Relaxed crystal structures

Fe4Al3Si (P4/mmm), no spin, relaxed in r2SCAN:
{"group": "P4/mmm", "cell": {"a": 2.806, "c": 11.303}, "sites": [["Fe", "2g", 0, 0, 0.1276], ["Fe", "2g", 0, 0, 0.3853], ["Al", "1c", 0.5, 0.5, 0], ["Al", "2h", 0.5, 0.5, 0.2534], ["Si", "1d", 0.5, 0.5, 0.5]]}
